Relaxed structures: InAs0.9375Sb0.0625/In0.4375Al0.5625As on In0.9375Ga0.0625As(001)

Each layer is strained to the substrate's lattice, and an alloy is one quasirandom cell.

Bulk InAs0.9375Sb0.0625, strained in its (001) plane (InAs0.9375Sb0.0625), relaxed in r2SCAN+rVV10:
{"group": "P-4m2", "cell": {"a": 8.569, "c": 12.353}, "sites": [["As", "1a", 0, 0, 0], ["As", "1b", 0.5, 0.5, 0], ["As", "1c", 0.5, 0.5, 0.5], ["As", "2g", 0, 0.5, 0], ["As", "2g", 0, 0.5, 0.5], ["As", "8l", 0.2516, 0.2524, 0.2478], ["In", "4j", 0, 0.25, 0.1247], ["In", "4j", 0, 0.2601, 0.6317], ["In", "4k", 0.2503, 0.5, 0.3753], ["In", "4k", 0.2515, 0.5, 0.877], ["Sb", "1d", 0, 0, 0.5]]}

Bulk In0.4375Al0.5625As, strained in its (001) plane (9 Al, 16 As and 7 In atoms), relaxed in r2SCAN+rVV10:
32
Lattice="8.5687 0 0 0 8.5687 0 0 0 11.2142" pbc="T T T"
Al 4.316 4.314 0.757
In 8.53 4.321 0.751
Al 4.318 8.535 0.767
In 8.533 8.532 0.755
As 2.247 4.394 2.102
As 2.238 8.459 2.13
As 6.328 -0.001 2.244
As 6.313 4.284 2.218
In 2.194 2.157 3.531
Al 6.379 2.158 3.542
Al 2.191 6.41 3.521
Al 6.379 6.41 3.532
As 0.001 6.328 4.768
As 8.463 2.24 4.879
As 4.284 6.425 4.906
As 4.397 2.142 5.019
Al 8.534 4.318 6.242
Al 4.312 4.316 6.261
Al 4.315 8.536 6.264
In 8.532 8.535 6.251
As 2.148 4.285 7.504
As 2.248 0.003 7.592
As 6.413 4.396 7.618
As 6.313 8.463 7.707
In 2.203 2.165 9.085
In 6.371 2.164 9.087
In 2.201 6.407 9.081
Al 6.379 6.411 9.085
As 8.466 6.427 10.397
As 0.004 2.141 10.513
As 4.401 6.414 10.602
As 4.287 2.148 10.717

A superlattice of the two layers (14 Al, 47 As, 34 In and 1 Sb atoms), relaxed in r2SCAN:
96
Lattice="8.5687 0 0 0 8.5687 0 0 0 35.361" pbc="T T T"
In 4.297 4.304 0.816
In 8.553 4.31 0.754
In 4.297 8.548 0.817
In 8.552 8.546 0.759
As 2.126 4.291 2.303
As 6.44 4.306 2.337
As 6.439 8.547 2.338
As 2.127 8.562 2.304
In 2.143 2.143 3.835
In 6.425 2.143 3.843
In 2.137 6.427 3.858
In 6.433 6.426 3.892
As 0.002 2.142 5.358
As 4.282 2.142 5.386
As 0.009 6.427 5.415
As 4.276 6.427 5.408
In 0.004 0.026 6.914
In 4.282 0.005 6.943
In 0.004 4.259 6.913
In 4.282 4.28 6.942
As 2.125 0.026 8.467
As 6.445 0.025 8.463
As 2.125 4.26 8.466
As 6.445 4.261 8.461
In 2.136 2.144 10.046
In 6.435 2.144 10.046
In 2.051 6.426 9.957
In 6.52 6.426 9.957
As 0.003 2.144 11.601
As 4.284 2.144 11.576
As 0.001 6.425 11.603
Sb 4.285 6.426 11.583
In 0.004 0.007 13.151
In 4.283 0.093 13.206
In 4.283 4.192 13.21
In 0.004 4.279 13.157
As 2.139 0.023 14.721
As 6.432 0.031 14.708
As 2.141 4.262 14.729
As 6.431 4.254 14.716
In 2.193 6.431 16.237
In 6.382 6.431 16.204
In 2.168 2.138 16.292
In 6.404 2.138 16.288
As 8.554 6.43 17.673
As 0.001 2.138 17.765
As 4.287 2.132 17.897
As 4.307 6.436 17.851
Al 4.3 4.302 19.182
In 8.544 4.313 19.22
Al 4.301 8.549 19.222
In 8.545 8.538 19.231
As 2.26 4.38 20.574
As 2.244 8.471 20.615
As 6.3 4.286 20.654
As 6.319 8.567 20.695
In 2.198 2.158 22.021
Al 6.372 2.161 21.998
Al 2.198 6.407 21.986
Al 6.372 6.408 21.988
As 8.566 6.325 23.229
As 8.453 2.241 23.347
As 4.287 6.424 23.38
As 4.406 2.142 23.498
Al 4.314 4.316 24.738
Al 8.53 4.319 24.712
Al 4.317 8.535 24.743
In 8.527 8.533 24.725
As 2.146 4.284 25.979
As 2.247 0.003 26.072
As 6.413 4.397 26.097
As 6.311 8.461 26.191
In 2.204 2.168 27.572
In 6.372 2.167 27.574
In 2.203 6.403 27.565
Al 6.378 6.407 27.568
As 8.465 6.423 28.878
As 0.004 2.144 29.005
As 4.404 6.404 29.092
As 4.288 2.157 29.213
Al 4.319 4.316 30.492
In 8.527 4.325 30.462
Al 4.32 8.531 30.463
In 8.528 8.526 30.453
As 2.235 4.405 31.83
As 2.24 8.447 31.816
As 6.323 8.564 31.945
As 6.327 4.287 31.961
In 2.175 2.139 33.215
Al 6.392 2.139 33.263
Al 2.184 6.429 33.251
Al 6.386 6.429 33.271
As 0.004 6.434 34.52
As 8.476 2.137 34.601
As 4.281 6.427 34.608
As 4.377 2.141 34.681
